Relaxed structures from a DFT study of O on C's site next to a vacancy of C in SiC (P63mc)

They can include metastable forms and reference structures, such as a clean host or a free molecule. Learned potentials proposed many of the starting structures, and made any amorphous part.

A periodic cell (C198OSi200, charge +2), relaxed in r2SCAN:
399
Lattice="15.3894 0 0 -7.6947 13.3276 0 0 0 20.1543" pbc="T T T"
Si 6.116 5.314 0
Si 9.22 5.328 -0.002
Si 4.582 7.971 0
Si 7.681 7.989 0.004
Si 10.767 7.995 -0.001
Si 6.146 10.653 -0.002
Si 9.229 10.658 -0.001
C 1.615 2.727 1.845
C 0.091 5.367 1.845
C 0.023 0.034 1.89
C 3.085 0.01 1.889
C 6.157 0.007 1.887
C 9.242 0.005 1.889
C 12.324 0.011 1.888
C -1.508 2.684 1.881
C 4.603 2.69 1.878
C 7.7 2.671 1.89
C 10.788 2.671 1.888
Si 1.887 4.644 1.906
C -3.037 5.335 1.89
C 6.111 5.334 1.907
C 9.233 5.334 1.893
C -4.613 7.997 1.892
C -1.527 7.999 1.889
C 1.553 7.973 1.878
C 4.597 7.957 1.907
C 7.689 7.993 1.899
C -6.154 10.666 1.892
C -3.073 10.665 1.891
C 0.007 10.66 1.887
C 3.085 10.664 1.89
C 6.158 10.661 1.893
Si 0.045 1.84 2.503
Si 3.086 1.785 2.508
Si 6.174 1.782 2.523
Si 9.248 1.782 2.519
Si 12.333 1.79 2.515
Si 7.699 4.436 2.532
Si 10.795 4.444 2.519
Si -1.462 4.451 2.503
Si -3.068 7.112 2.517
Si 0.011 7.111 2.508
Si 6.16 7.111 2.54
Si 9.238 7.112 2.524
Si -4.613 9.776 2.52
Si -1.535 9.776 2.518
Si 1.552 9.788 2.523
Si 4.613 9.782 2.532
Si 7.7 9.776 2.524
Si -6.147 12.446 2.517
Si -3.074 12.442 2.518
Si 0.011 12.446 2.521
Si 3.089 12.45 2.519
Si 6.168 12.459 2.519
Si 4.657 4.401 2.618
Si 3.062 7.164 2.618
C 0.036 1.83 4.409
C 3.073 1.819 4.415
C 6.158 1.785 4.417
C 9.243 1.784 4.415
C 12.331 1.788 4.413
C -1.475 4.447 4.409
C 7.694 4.446 4.423
C 10.794 4.447 4.414
C -3.065 7.111 4.414
C 0.034 7.083 4.415
C 6.158 7.11 4.432
C 9.24 7.111 4.418
C -4.61 9.778 4.415
C -1.527 9.771 4.415
C 1.547 9.773 4.417
C 4.619 9.772 4.423
C 7.701 9.778 4.419
C -6.147 12.449 4.414
C 0.007 12.444 4.415
C 3.088 12.444 4.415
C -3.074 12.451 4.415
C 6.17 12.456 4.414
C 4.598 4.441 4.471
C 3.066 7.093 4.471
O 1.56 4.455 4.724
Si 0.018 0.011 5.039
Si 3.08 0.002 5.045
Si 6.163 0.001 5.043
Si 9.242 0.005 5.042
Si 12.321 0.009 5.041
Si -1.528 2.672 5.046
Si 7.705 2.667 5.048
Si 10.785 2.67 5.041
Si -3.06 5.341 5.039
Si 9.248 5.338 5.044
Si -4.609 8.002 5.042
Si -1.536 7.998 5.045
Si 7.708 8.005 5.05
Si -6.148 10.666 5.042
Si -3.074 10.665 5.041
Si 0.004 10.669 5.043
Si 3.085 10.671 5.048
Si 6.169 10.672 5.044
Si 1.553 2.631 5.101
Si 4.63 2.649 5.073
Si 3.11 5.35 5.124
Si 6.177 5.347 5.076
Si -0.023 5.361 5.101
Si 1.531 8.017 5.073
Si 4.641 8.008 5.076
C 0.008 0.01 6.925
C 3.084 0.007 6.929
C 6.162 0.004 6.928
C 9.24 0.004 6.928
C 12.318 0.006 6.927
C -1.53 2.671 6.928
C 1.549 2.674 6.947
C 4.624 2.666 6.945
C 7.701 2.668 6.931
C 10.78 2.669 6.927
C -3.066 5.333 6.925
C 0.012 5.336 6.947
C 6.163 5.336 6.947
C 9.241 5.334 6.929
C -4.61 8 6.928
C -1.53 7.999 6.929
C 1.543 8.003 6.945
C 4.624 8.001 6.947
C 7.702 8.001 6.933
C -6.15 10.667 6.928
C -3.072 10.666 6.927
C 0.006 10.666 6.928
C 3.083 10.667 6.931
C 6.162 10.668 6.929
C 3.083 5.334 6.962
Si 1.545 0.88 7.574
Si 4.626 0.884 7.572
Si 7.702 0.89 7.565
Si 10.778 0.892 7.562
Si 13.854 0.891 7.563
Si 3.093 3.55 7.592
Si -0.003 3.553 7.581
Si 6.169 3.555 7.575
Si 9.242 3.557 7.564
Si 12.315 3.557 7.563
Si -1.543 6.23 7.574
Si 1.542 6.235 7.592
Si 4.635 6.231 7.589
Si 7.709 6.227 7.572
Si 10.779 6.224 7.561
Si -3.075 8.89 7.562
Si 0 8.896 7.572
Si 3.085 8.897 7.575
Si 6.169 8.895 7.572
Si 9.242 8.89 7.564
Si -4.611 11.551 7.562
Si -1.534 11.554 7.562
Si 1.544 11.557 7.565
Si 4.623 11.557 7.564
Si 7.701 11.555 7.561
C 1.543 0.89 9.458
C 4.621 0.889 9.459
C 7.698 0.891 9.455
C 10.776 0.891 9.454
C 13.854 0.891 9.453
C 0.003 3.556 9.46
C 3.082 3.555 9.467
C 6.161 3.556 9.461
C 9.238 3.557 9.455
C 12.315 3.557 9.453
C -1.536 6.222 9.458
C 1.542 6.223 9.467
C 4.621 6.223 9.468
C 7.7 6.223 9.46
C 10.777 6.222 9.453
C -3.075 8.887 9.453
C 0.002 8.889 9.459
C 3.082 8.889 9.461
C 6.161 8.889 9.46
C 9.238 8.888 9.455
C -4.614 11.553 9.453
C -1.536 11.553 9.453
C 1.542 11.553 9.455
C 4.621 11.554 9.455
C 7.698 11.554 9.453
Si 0.001 0 10.081
Si 6.161 0 10.081
Si 9.238 0.003 10.081
Si 12.314 0.002 10.08
Si -1.54 2.665 10.081
Si 1.541 2.664 10.087
Si 4.624 2.664 10.087
Si 7.701 2.667 10.083
Si 10.775 2.667 10.08
Si -3.078 5.332 10.081
Si 0 5.334 10.087
Si 3.082 5.334 10.091
Si 6.164 5.333 10.088
Si 9.239 5.333 10.083
Si -4.614 7.999 10.081
Si -1.539 8.002 10.083
Si 1.541 8.005 10.087
Si 4.622 8.003 10.088
Si 7.7 8 10.085
Si -6.153 10.664 10.081
Si -3.075 10.664 10.08
Si 0.002 10.667 10.081
Si 3.082 10.668 10.083
Si 6.159 10.666 10.083
Si -4.613 13.326 10.083
C 6.157 -0.001 11.965
C 9.235 0.001 11.967
C 12.313 0.001 11.966
C 1.538 2.664 11.966
C 4.619 2.664 11.968
C 7.698 2.667 11.967
C 10.773 2.667 11.966
C 13.849 2.665 11.963
C -3.08 5.332 11.965
C -0.002 5.332 11.966
C 3.078 5.332 11.969
C 6.158 5.332 11.97
C 9.234 5.332 11.969
C -4.617 7.997 11.967
C -1.541 7.998 11.966
C 1.539 8 11.968
C 4.619 7.998 11.97
C 7.695 7.997 11.971
C -6.156 10.662 11.967
C -3.078 10.662 11.966
C 0 10.665 11.965
C 3.08 10.664 11.967
C 6.156 10.662 11.969
C -7.695 13.326 11.965
C -4.616 13.326 11.966
Si -0.004 1.774 12.593
Si 3.079 1.774 12.594
Si 6.161 1.775 12.594
Si 9.235 1.777 12.598
Si 12.31 1.776 12.597
Si -1.544 4.441 12.593
Si 1.537 4.442 12.592
Si 4.619 4.442 12.595
Si 7.696 4.443 12.601
Si 10.771 4.443 12.599
Si -3.08 7.109 12.597
Si -0.002 7.111 12.594
Si 3.079 7.111 12.596
Si 6.157 7.109 12.602
Si 9.234 7.109 12.601
Si -4.617 9.774 12.598
Si -1.539 9.776 12.596
Si 1.539 9.78 12.594
Si 4.617 9.775 12.601
Si 7.695 9.774 12.601
Si -6.156 12.437 12.597
Si -3.076 12.438 12.596
Si 0.002 12.44 12.597
Si 3.079 12.441 12.598
Si 6.155 12.438 12.599
C -0.008 1.771 14.482
C 3.077 1.773 14.484
C 6.16 1.772 14.484
C 9.233 1.777 14.493
C 12.307 1.775 14.491
C -1.549 4.439 14.482
C 1.532 4.439 14.481
C 4.615 4.44 14.486
C 7.69 4.443 14.497
C 10.766 4.442 14.493
C -3.082 7.108 14.492
C -0.004 7.11 14.484
C 3.075 7.109 14.486
C 6.152 7.106 14.497
C 9.23 7.108 14.497
C -4.619 9.773 14.494
C -1.541 9.775 14.491
C 1.537 9.78 14.484
C 4.614 9.77 14.497
C 7.692 9.771 14.497
C -6.158 12.436 14.492
C -3.078 12.438 14.49
C 0 12.439 14.491
C 3.077 12.439 14.493
C 6.152 12.434 14.493
Si 9.233 0 15.114
Si 1.53 2.658 15.092
Si 4.622 2.658 15.094
Si 7.694 2.664 15.113
Si 10.77 2.665 15.114
Si 13.845 2.663 15.106
Si -0.011 5.328 15.092
Si 3.073 5.329 15.094
Si 6.149 5.33 15.117
Si 9.228 5.331 15.118
Si 12.304 5.33 15.11
Si -1.543 7.998 15.108
Si 1.535 8.006 15.094
Si 4.612 7.992 15.117
Si 7.691 7.995 15.12
Si 10.769 7.996 15.117
Si -3.08 10.661 15.114
Si -0.002 10.664 15.111
Si 3.075 10.663 15.113
Si 6.153 10.658 15.118
Si 9.231 10.66 15.117
Si -4.618 13.324 15.108
Si -1.539 13.326 15.111
Si 4.614 13.326 15.114
Si 7.69 13.322 15.11
C 9.232 0 17.005
C 1.526 2.651 16.974
C 4.626 2.654 16.974
C 7.693 2.663 17.004
C 10.769 2.665 17.005
C 13.845 2.662 16.997
C -0.019 5.327 16.974
C 3.061 5.322 16.978
C 6.139 5.328 17.014
C 9.222 5.33 17.011
C 12.3 5.329 17
C -1.545 7.999 16.999
C 1.533 8.011 16.974
C 4.606 7.984 17.014
C 7.686 7.992 17.014
C 10.766 7.995 17.009
C -3.081 10.661 17.005
C -0.003 10.664 17.003
C 3.075 10.662 17.004
C 6.149 10.653 17.011
C 9.229 10.658 17.009
C -4.618 13.322 16.999
C -1.539 13.325 17.003
C 4.614 13.325 17.005
C 7.687 13.319 17
Si 1.533 0.877 17.614
Si 4.616 0.883 17.622
Si 7.694 0.887 17.631
Si 10.771 0.888 17.632
Si 13.848 0.886 17.628
Si 3.076 3.525 17.562
Si 6.152 3.548 17.623
Si -0.004 3.552 17.605
Si 9.23 3.552 17.633
Si 12.308 3.553 17.628
Si -1.553 6.221 17.614
Si 1.513 6.233 17.562
Si 4.587 6.203 17.634
Si 7.68 6.215 17.641
Si 10.763 6.218 17.635
Si -3.083 8.885 17.632
Si -0.005 8.887 17.622
Si 3.07 8.885 17.623
Si 6.144 8.875 17.641
Si 9.226 8.881 17.638
Si -4.62 11.547 17.632
Si -1.542 11.549 17.631
Si 4.613 11.549 17.633
Si 7.688 11.544 17.635
Si 1.536 11.551 17.631
C 3.079 3.486 19.422
C 1.48 6.255 19.422
C 1.533 0.866 19.513
C 4.617 0.883 19.527
C 7.695 0.888 19.531
C 10.774 0.89 19.53
C 13.852 0.891 19.528
C 6.15 3.547 19.528
C 0.007 3.558 19.507
C 9.232 3.552 19.533
C 12.314 3.555 19.528
C -1.562 6.226 19.513
C 7.663 6.209 19.546
C 10.76 6.216 19.536
C -3.083 8.885 19.533
C -0.004 8.889 19.527
C 3.069 8.884 19.528
C 6.131 8.864 19.546
C 9.222 8.879 19.538
C -4.62 11.547 19.533
C 7.686 11.542 19.536
C -1.54 11.55 19.531
C 1.538 11.552 19.531
C 4.614 11.55 19.533
C 4.542 6.177 19.572
Si 2.924 5.243 20.019
Si 6.158 -0.001 20.145
Si 9.236 0.002 20.149
Si 12.313 0.003 20.148
Si 1.548 2.642 20.089
Si -1.531 2.67 20.137
Si 4.612 2.663 20.115
Si 7.696 2.663 20.147
Si 10.776 2.666 20.148
Si 12.306 5.331 20.147
Si -0.016 5.351 20.089
Si -1.543 7.999 20.145
Si 1.534 7.995 20.115
Si 0 10.665 20.145
Si 3.076 10.665 20.147
Si -4.617 13.323 20.145
Si 7.692 13.324 20.147
Si -3.079 10.662 20.151

A periodic cell (C198OSi200, charge +1, net moment 1 μB), relaxed in r2SCAN:
399
Lattice="15.3894 0 0 -7.6947 13.3276 0 0 0 20.1543" pbc="T T T"
Si -3.038 5.312 0.008
Si 9.246 5.326 0.001
Si -4.598 7.986 0.007
Si -1.503 7.972 0.007
Si 7.703 7.993 0.001
Si -6.148 10.657 0.001
Si -3.068 10.654 0.001
C 3.051 0.038 1.892
C 6.14 0.015 1.888
C 9.223 0.006 1.889
C 13.829 2.626 1.88
C 4.575 2.689 1.882
C 7.674 2.672 1.888
C 10.763 2.663 1.89
C 1.441 2.75 1.853
C -3.01 5.313 1.906
C 6.11 5.335 1.892
C 9.239 5.328 1.894
C 2.956 5.373 1.853
C -1.49 7.947 1.906
C -4.594 7.983 1.899
C 1.562 8.035 1.88
C 4.616 8.003 1.889
C 7.7 7.993 1.892
C -6.15 10.66 1.892
C -3.073 10.659 1.894
C -0.003 10.672 1.89
C 3.08 10.673 1.887
C 6.156 10.662 1.89
C 4.608 13.321 1.887
C 7.689 13.325 1.889
Si 1.023 4.74 1.983
Si -0.014 1.78 2.5
Si 6.125 1.795 2.514
Si 9.216 1.783 2.518
Si 12.29 1.763 2.518
Si 3.009 1.857 2.498
Si 7.671 4.445 2.517
Si 10.789 4.433 2.526
Si 4.513 4.462 2.498
Si -3.049 7.092 2.532
Si 3.068 7.119 2.5
Si 6.149 7.113 2.515
Si 9.242 7.106 2.521
Si -4.611 9.768 2.521
Si -1.522 9.764 2.526
Si 1.54 9.8 2.518
Si 4.615 9.778 2.516
Si 7.696 9.773 2.518
Si -6.163 12.442 2.515
Si 3.069 12.445 2.518
Si 6.151 12.439 2.516
Si -3.092 12.459 2.517
Si -0.014 12.451 2.518
Si -1.491 4.359 2.577
Si 0.096 7.109 2.577
C 0.002 1.815 4.414
C 3.039 1.831 4.409
C 6.134 1.79 4.412
C 9.222 1.784 4.415
C 12.305 1.779 4.417
C 4.551 4.45 4.409
C 7.673 4.447 4.413
C 10.776 4.443 4.42
C -3.071 7.104 4.427
C 3.046 7.087 4.414
C 6.146 7.112 4.413
C 9.232 7.109 4.417
C -4.619 9.775 4.417
C -1.538 9.771 4.42
C 1.535 9.778 4.417
C 4.607 9.772 4.415
C 7.691 9.776 4.415
C -6.164 12.446 4.413
C -0.012 12.446 4.415
C 3.07 12.444 4.416
C 6.152 12.449 4.415
C -3.093 12.456 4.413
C -1.519 4.43 4.465
C 0.021 7.097 4.465
O 1.524 4.451 4.733
Si -0.002 0.004 5.042
Si 3.059 0.013 5.035
Si 6.145 0.01 5.038
Si 9.224 0.005 5.04
Si 12.304 0 5.042
Si 4.602 2.674 5.041
Si 7.681 2.671 5.038
Si 10.763 2.666 5.043
Si 6.135 5.341 5.035
Si 9.224 5.334 5.039
Si 4.613 7.997 5.042
Si 7.691 7.999 5.039
Si 10.77 7.998 5.043
Si -3.085 10.669 5.039
Si -0.005 10.67 5.043
Si 3.074 10.669 5.042
Si 6.153 10.664 5.039
Si 9.23 10.664 5.039
Si 1.521 2.634 5.096
Si 13.834 2.652 5.066
Si 12.303 5.335 5.062
Si -0.037 5.353 5.109
Si 3.096 5.362 5.096
Si -1.547 8.002 5.062
Si 1.542 8.017 5.066
C 3.07 0.01 6.923
C 6.148 0.006 6.926
C 9.227 0.004 6.928
C 12.306 0.002 6.93
C 15.384 0.005 6.929
C 1.528 2.673 6.946
C 4.606 2.672 6.927
C 7.686 2.669 6.926
C 10.766 2.667 6.93
C 13.843 2.663 6.945
C 3.066 5.337 6.946
C 6.143 5.333 6.924
C 9.227 5.332 6.927
C 12.305 5.334 6.943
C -1.544 8.001 6.943
C 1.538 8.005 6.945
C 4.61 7.999 6.929
C 7.69 7.999 6.926
C 10.769 7.999 6.93
C -3.082 10.667 6.927
C -0.005 10.667 6.93
C 3.073 10.666 6.93
C 6.151 10.665 6.926
C 9.23 10.665 6.926
C -0.005 5.334 6.957
Si 1.532 0.881 7.572
Si 4.612 0.891 7.56
Si 7.689 0.892 7.56
Si 10.766 0.89 7.562
Si 13.842 0.884 7.57
Si -0.017 3.551 7.586
Si 3.078 3.554 7.578
Si 6.151 3.557 7.56
Si 9.226 3.556 7.561
Si 12.3 3.554 7.571
Si -1.556 6.229 7.582
Si 1.533 6.236 7.586
Si 4.62 6.23 7.572
Si 7.689 6.222 7.558
Si 10.762 6.224 7.566
Si -3.087 8.892 7.566
Si -0.006 8.895 7.571
Si 3.078 8.895 7.57
Si 6.154 8.889 7.56
Si 9.229 8.888 7.56
Si -4.622 11.554 7.558
Si -1.544 11.557 7.561
Si 1.535 11.556 7.562
Si 4.613 11.553 7.561
Si 7.691 11.55 7.56
C 1.535 0.89 9.458
C 4.612 0.891 9.452
C 7.691 0.891 9.453
C 10.769 0.89 9.455
C 13.847 0.888 9.459
C -0.005 3.555 9.466
C 3.074 3.557 9.46
C 6.151 3.557 9.452
C 9.229 3.556 9.454
C 12.306 3.555 9.46
C -1.544 6.222 9.465
C 1.535 6.224 9.466
C 4.614 6.222 9.458
C 7.691 6.221 9.452
C 10.767 6.222 9.458
C -3.083 8.889 9.458
C -0.004 8.889 9.46
C 3.077 8.889 9.459
C 6.154 8.887 9.453
C 9.231 8.887 9.454
C -4.62 11.554 9.452
C -1.543 11.554 9.454
C 1.536 11.553 9.455
C 4.615 11.552 9.454
C 7.692 11.552 9.453
Si 3.077 0 10.08
Si 6.153 0.002 10.079
Si 9.23 0.002 10.079
Si 12.307 -0.001 10.08
Si 1.536 2.665 10.085
Si 4.616 2.666 10.08
Si 7.691 2.667 10.079
Si 10.766 2.666 10.081
Si 13.843 2.664 10.085
Si -0.005 5.334 10.089
Si 3.077 5.334 10.085
Si 6.155 5.332 10.08
Si 9.229 5.332 10.081
Si 12.304 5.332 10.085
Si -1.544 8.003 10.085
Si 1.537 8.004 10.085
Si 4.616 8.001 10.082
Si 7.693 7.998 10.079
Si 10.768 7.999 10.082
Si -3.081 10.666 10.081
Si -0.004 10.668 10.081
Si 3.076 10.667 10.08
Si 6.154 10.663 10.079
Si 9.231 10.663 10.079
Si 7.69 13.326 10.082
C 6.154 0.001 11.966
C 9.231 0.001 11.966
C 12.309 -0.001 11.965
C 1.539 2.664 11.966
C 4.617 2.666 11.964
C 7.693 2.667 11.966
C 10.769 2.667 11.966
C 13.847 2.664 11.967
C -0.001 5.332 11.968
C 3.079 5.332 11.966
C 6.157 5.332 11.965
C 9.233 5.332 11.968
C 12.309 5.332 11.969
C -4.618 7.997 11.969
C -1.541 7.998 11.969
C 1.538 8 11.967
C 4.618 7.998 11.966
C 7.695 7.997 11.966
C -6.156 10.662 11.966
C -3.079 10.663 11.968
C -0.003 10.665 11.966
C 3.078 10.665 11.965
C 6.156 10.662 11.965
C -4.617 13.326 11.965
C 7.694 13.326 11.966
Si -0.002 1.774 12.595
Si 3.08 1.775 12.594
Si 6.156 1.777 12.597
Si 9.231 1.778 12.598
Si 12.306 1.775 12.595
Si -1.542 4.442 12.596
Si 1.54 4.442 12.594
Si 4.62 4.442 12.594
Si 7.696 4.443 12.599
Si 10.771 4.443 12.6
Si -3.079 7.109 12.601
Si -0.001 7.111 12.596
Si 3.079 7.111 12.595
Si 6.157 7.109 12.598
Si 9.234 7.109 12.601
Si -4.617 9.773 12.601
Si -1.54 9.775 12.6
Si 1.538 9.779 12.595
Si 4.617 9.776 12.597
Si 7.695 9.774 12.598
Si -6.156 12.437 12.598
Si -3.078 12.438 12.599
Si -0.002 12.441 12.598
Si 3.076 12.441 12.597
Si 6.154 12.438 12.597
C 0 1.773 14.485
C 3.084 1.772 14.484
C 6.158 1.776 14.491
C 9.233 1.777 14.492
C 12.306 1.773 14.484
C -1.539 4.44 14.486
C 1.544 4.44 14.482
C 4.624 4.44 14.484
C 7.699 4.443 14.493
C 10.776 4.442 14.496
C -3.075 7.106 14.496
C 0.002 7.109 14.486
C 3.081 7.11 14.485
C 6.159 7.108 14.492
C 9.237 7.108 14.496
C -4.615 9.771 14.496
C -1.537 9.771 14.496
C 1.54 9.78 14.484
C 4.618 9.775 14.49
C 7.697 9.773 14.494
C -6.154 12.436 14.492
C -3.076 12.435 14.493
C 0 12.44 14.492
C 3.077 12.44 14.49
C 6.155 12.438 14.49
Si 6.156 -0.001 15.116
Si 9.233 0 15.115
Si 1.545 2.66 15.098
Si 4.62 2.664 15.11
Si 7.695 2.665 15.116
Si 10.772 2.664 15.114
Si 13.845 2.659 15.098
Si -3.073 5.329 15.117
Si 0.003 5.329 15.099
Si 3.086 5.329 15.098
Si 6.161 5.331 15.113
Si 9.238 5.331 15.12
Si -4.613 7.994 15.121
Si -1.535 7.993 15.117
Si 1.542 8.005 15.098
Si 4.62 7.998 15.111
Si 7.698 7.996 15.118
Si -6.153 10.66 15.118
Si -3.076 10.659 15.12
Si 0.001 10.664 15.114
Si 3.079 10.664 15.112
Si 6.157 10.661 15.115
Si -7.694 13.325 15.111
Si -4.614 13.324 15.113
Si 4.615 13.326 15.112
C 6.156 -0.001 17.005
C 9.233 0 17.004
C 1.548 2.655 16.978
C 4.618 2.665 16.999
C 7.695 2.666 17.005
C 10.773 2.663 17.004
C 13.841 2.654 16.977
C -3.065 5.327 17.011
C 0.013 5.324 16.98
C 3.092 5.329 16.978
C 6.163 5.33 17.002
C 9.242 5.33 17.011
C -4.608 7.991 17.014
C -1.529 7.987 17.011
C 1.544 8.011 16.977
C 4.622 7.998 16.999
C 7.701 7.994 17.009
C -6.151 10.658 17.009
C -3.073 10.655 17.011
C 0.002 10.663 17.004
C 3.08 10.665 17.001
C 6.159 10.66 17.004
C -4.613 13.322 17.002
C 4.616 13.324 17.001
C 7.696 13.322 16.999
Si 1.542 0.882 17.622
Si 4.617 0.889 17.631
Si 7.694 0.889 17.634
Si 10.773 0.886 17.633
Si 13.851 0.883 17.624
Si -0.002 3.53 17.576
Si 12.315 3.548 17.628
Si 3.076 3.555 17.615
Si 6.155 3.554 17.631
Si 9.235 3.552 17.635
Si -1.515 6.206 17.635
Si 1.559 6.234 17.576
Si 4.624 6.22 17.622
Si 7.701 6.217 17.638
Si 10.786 6.214 17.644
Si -3.066 8.877 17.644
Si 0.007 8.886 17.628
Si 3.083 8.888 17.624
Si 6.161 8.884 17.634
Si 9.242 8.88 17.64
Si -4.611 11.546 17.638
Si 4.619 11.549 17.631
Si 7.699 11.547 17.634
Si -1.536 11.55 17.635
Si 1.541 11.551 17.633
C -0.01 3.498 19.435
C 1.583 6.256 19.435
C 1.541 0.876 19.518
C 4.612 0.894 19.529
C 7.692 0.89 19.531
C 10.771 0.886 19.53
C 13.849 0.877 19.523
C 12.315 3.544 19.528
C 3.064 3.562 19.513
C 6.149 3.556 19.529
C 9.233 3.551 19.533
C 4.628 6.224 19.518
C 7.704 6.215 19.537
C 10.801 6.207 19.546
C -3.052 8.867 19.546
C 0.01 8.888 19.528
C 3.087 8.893 19.523
C 6.164 8.884 19.532
C 9.248 8.877 19.538
C -4.608 11.545 19.537
C 4.62 11.549 19.529
C 7.7 11.545 19.532
C -1.537 11.553 19.533
C 1.54 11.553 19.53
C -1.483 6.187 19.557
Si 0.117 5.264 20.045
Si 1.519 2.659 20.115
Si 4.6 2.675 20.141
Si 13.851 2.653 20.128
Si 3.074 5.352 20.115
Si 1.55 8.003 20.128
Si 4.622 7.998 20.147
Si 3.081 10.666 20.149
Si 4.615 13.323 20.149
Si 7.696 13.323 20.147
Si 3.075 0.002 20.15
Si 6.15 0.006 20.15
Si 9.23 0.002 20.151
Si 7.687 2.667 20.15
Si 10.771 2.662 20.151
Si 6.153 5.332 20.15
Si 0.003 10.665 20.151
Si 6.159 10.66 20.152
